Relaxed crystal structures

BaSn2 (R-3m), relaxed in r2SCAN:
{"group": "R-3m", "cell": {"a": 4.616, "c": 18.571}, "sites": [["Ba", "3a", 0, 0, 0], ["Sn", "6c", 0, 0, 0.201]]}

BaSnGe (P-3m1), relaxed in r2SCAN:
{"group": "P-3m1", "cell": {"a": 4.469, "c": 11.073}, "sites": [["Ba", "1a", 0, 0, 0], ["Ba", "1b", 0, 0, 0.5], ["Ge", "2d", "1/3", "2/3", 0.1906], ["Sn", "2d", "1/3", "2/3", 0.7135]]}

Ba2SrSn6 (P-31m), relaxed in r2SCAN:
{"group": "P-31m", "cell": {"a": 8.08, "c": 5.574}, "sites": [["Sr", "1a", 0, 0, 0], ["Ba", "2c", "1/3", "2/3", 0], ["Sn", "6k", 0.331, 0, 0.3937]]}

NaSn (R-3m), relaxed in r2SCAN:
{"group": "R-3m", "cell": {"a": 4.75, "c": 18.344}, "sites": [["Na", "6c", 0, 0, 0.3871], ["Sn", "6c", 0, 0, 0.1999]]}

LiSn (R-3m), relaxed in r2SCAN:
{"group": "R-3m", "cell": {"a": 4.606, "c": 15.79}, "sites": [["Li", "6c", 0, 0, 0.3906], ["Sn", "6c", 0, 0, 0.2079]]}

BaSn2 (P-3m1), relaxed in PBEsol:
{"group": "P-3m1", "cell": {"a": 4.68, "c": 5.434}, "sites": [["Ba", "1b", 0, 0, 0.5], ["Sn", "2d", "1/3", "2/3", 0.105]]}
